Relaxed structures from a DFT study of interstitial Cl at the 1/2⟨111⟩ edge dislocation in Mo (Im-3m)

They can include metastable forms and reference structures, such as a clean host or a free molecule. Learned potentials proposed many of the starting structures, and made any amorphous part.

The defect in the perfect supercell (ClMo216), relaxed in PBEsol with the first 32 atoms held:
217
Lattice="21.6841 0 0 10.8421 19.9182 3.8332 0 0 7.6665" pbc="T T T"
Mo 12.649 6.639 1.278
Mo 11.746 0 2.556
Mo 11.746 8.853 2.556
Mo 17.167 13.279 2.556
Mo 28.009 13.279 2.556
Mo 10.842 11.066 3.833
Mo 13.553 11.066 3.833
Mo 21.684 15.492 3.833
Mo 24.395 15.492 3.833
Mo 12.649 0 5.111
Mo 12.649 8.853 5.111
Mo 7.228 13.279 5.111
Mo 18.07 13.279 5.111
Mo 23.491 17.705 5.111
Mo 11.746 6.639 6.389
Mo 9.035 11.066 6.389
Mo 11.746 11.066 6.389
Mo 14.456 11.066 6.389
Mo 19.877 15.492 6.389
Mo 22.588 15.492 6.389
Mo 25.298 15.492 6.389
Mo 10.842 8.853 7.667
Mo 13.553 8.853 7.667
Mo 21.684 17.705 7.667
Mo 24.395 17.705 7.667
Mo 9.939 11.066 8.944
Mo 12.649 11.066 8.944
Mo 15.36 11.066 8.944
Mo 20.781 15.492 8.944
Mo 23.491 15.492 8.944
Mo 26.202 15.492 8.944
Mo 22.588 17.705 10.222
Mo 20.748 2.222 1.215
Mo 1.782 2.199 1.284
Mo 4.545 2.206 1.304
Mo 7.252 2.21 1.289
Mo 9.95 2.213 1.28
Mo 12.644 2.216 1.278
Mo 15.345 2.211 1.271
Mo 18.036 2.2 1.258
Mo 7.244 6.649 1.289
Mo 9.946 6.644 1.28
Mo 4.544 6.658 1.292
Mo 22.465 4.747 2.249
Mo 14.448 4.433 2.549
Mo 17.146 4.432 2.535
Mo 19.817 4.418 2.53
Mo 17.157 8.863 2.543
Mo 19.861 8.879 2.547
Mo 22.581 8.898 2.545
Mo 3.645 4.446 2.602
Mo 6.343 4.435 2.568
Mo 9.046 4.431 2.559
Mo 11.748 4.428 2.558
Mo 6.339 8.864 2.56
Mo 9.043 8.857 2.561
Mo 14.452 8.855 2.554
Mo 25.315 8.885 2.559
Mo 9.035 13.272 2.558
Mo 11.747 13.271 2.557
Mo 14.456 13.274 2.558
Mo 25.299 13.288 2.557
Mo 21.336 1.901 3.821
Mo 8.17 2.213 3.841
Mo 10.844 2.213 3.837
Mo 13.549 2.213 3.831
Mo 16.218 2.214 3.828
Mo 18.854 2.192 3.811
Cl 22.985 3.296 3.766
Mo 8.143 6.646 3.837
Mo 10.846 6.643 3.835
Mo 13.55 6.643 3.832
Mo 16.255 6.645 3.826
Mo 5.439 6.656 3.848
Mo 18.96 6.656 3.805
Mo 21.673 6.715 3.833
Mo 24.408 6.705 3.814
Mo 8.137 11.069 3.835
Mo 16.259 11.068 3.832
Mo 18.967 11.078 3.826
Mo 21.681 11.085 3.83
Mo 24.4 11.085 3.83
Mo 27.113 11.078 3.836
Mo 10.844 15.474 3.838
Mo 13.555 15.476 3.839
Mo 16.267 15.483 3.84
Mo 18.979 15.488 3.835
Mo 27.099 15.486 3.832
Mo 29.811 15.481 3.832
Mo 10.83 19.9 3.844
Mo 13.559 19.905 3.845
Mo 16.283 19.901 3.85
Mo 18.99 19.908 3.844
Mo 21.688 19.916 3.835
Mo 24.389 19.916 3.834
Mo 3.024 1.976 3.908
Mo 5.528 2.192 3.857
Mo 20.756 4.432 5.048
Mo 4.585 4.429 5.134
Mo 7.254 4.432 5.128
Mo 9.947 4.433 5.117
Mo 12.648 4.428 5.109
Mo 15.349 4.431 5.106
Mo 18.051 4.435 5.096
Mo 7.24 8.86 5.117
Mo 9.944 8.856 5.112
Mo 15.354 8.857 5.105
Mo 18.06 8.863 5.101
Mo 20.768 8.884 5.096
Mo 23.5 8.894 5.108
Mo 26.221 8.876 5.107
Mo 9.938 13.274 5.111
Mo 12.651 13.272 5.114
Mo 15.361 13.273 5.112
Mo 20.779 13.289 5.106
Mo 23.492 13.286 5.111
Mo 26.204 13.285 5.11
Mo 9.933 17.682 5.11
Mo 12.65 17.684 5.116
Mo 15.374 17.675 5.109
Mo 18.083 17.693 5.117
Mo 20.789 17.7 5.112
Mo 26.192 17.698 5.109
Mo 28.887 17.678 5.109
Mo 23.643 4.659 5.348
Mo 30.651 19.839 6.345
Mo 6.356 2.202 6.414
Mo 9.048 2.21 6.398
Mo 11.75 2.216 6.389
Mo 14.444 2.212 6.39
Mo 17.142 2.21 6.379
Mo 19.843 2.201 6.381
Mo 22.611 2.188 6.392
Mo 9.046 6.645 6.395
Mo 14.452 6.644 6.386
Mo 17.156 6.649 6.373
Mo 3.675 6.716 6.417
Mo 6.345 6.651 6.396
Mo 19.857 6.654 6.358
Mo 22.571 6.734 6.398
Mo 6.332 11.074 6.39
Mo 17.16 11.072 6.383
Mo 19.869 11.083 6.38
Mo 22.587 11.095 6.38
Mo 25.304 11.082 6.389
Mo 9.031 15.477 6.387
Mo 11.748 15.477 6.392
Mo 14.459 15.479 6.395
Mo 17.174 15.481 6.393
Mo 28.003 15.485 6.388
Mo 14.498 19.841 6.377
Mo 11.757 19.857 6.386
Mo 17.197 19.896 6.402
Mo 19.891 19.911 6.393
Mo 25.282 19.912 6.386
Mo 27.975 19.902 6.383
Mo 3.655 2.21 6.463
Mo 18.955 4.437 7.629
Mo 21.636 4.446 7.561
Mo 18.954 8.88 7.645
Mo 2.762 4.449 7.742
Mo 5.442 4.435 7.699
Mo 8.147 4.43 7.676
Mo 10.845 4.428 7.671
Mo 13.55 4.429 7.662
Mo 16.249 4.429 7.656
Mo 5.444 8.877 7.678
Mo 8.142 8.858 7.668
Mo 16.256 8.858 7.661
Mo 21.671 8.902 7.653
Mo 24.416 8.909 7.659
Mo 8.131 13.276 7.667
Mo 10.842 13.272 7.667
Mo 13.556 13.273 7.669
Mo 16.262 13.277 7.669
Mo 18.974 13.28 7.665
Mo 21.682 13.289 7.663
Mo 24.398 13.289 7.666
Mo 27.104 13.277 7.666
Mo 10.83 17.67 7.668
Mo 13.564 17.676 7.679
Mo 16.278 17.682 7.675
Mo 18.987 17.695 7.671
Mo 27.09 17.693 7.667
Mo 29.797 17.677 7.669
Mo 15.351 6.646 8.936
Mo 18.051 6.649 8.93
Mo 20.714 6.728 8.892
Mo 23.525 6.761 8.896
Mo 7.237 11.07 8.948
Mo 18.063 11.075 8.94
Mo 20.776 11.084 8.936
Mo 23.495 11.093 8.942
Mo 26.214 11.084 8.948
Mo 9.936 15.474 8.947
Mo 12.648 15.478 8.949
Mo 18.074 15.486 8.948
Mo 28.903 15.476 8.944
Mo 20.794 19.913 8.95
Mo 26.185 19.91 8.944
Mo 28.875 19.892 8.941
Mo 15.365 15.48 8.952
Mo 15.42 19.846 8.998
Mo 31.572 19.811 8.99
Mo 12.628 19.865 8.963
Mo 18.098 19.903 8.956
Mo 19.876 13.284 10.22
Mo 22.587 13.288 10.219
Mo 11.748 17.679 10.235
Mo 14.459 17.687 10.235
Mo 17.19 17.682 10.234
Mo 19.886 17.7 10.226
Mo 25.288 17.699 10.223
Mo 27.994 17.691 10.222
Mo 30.701 17.663 10.239
Mo 27.087 19.907 11.493
Mo 29.792 19.9 11.495
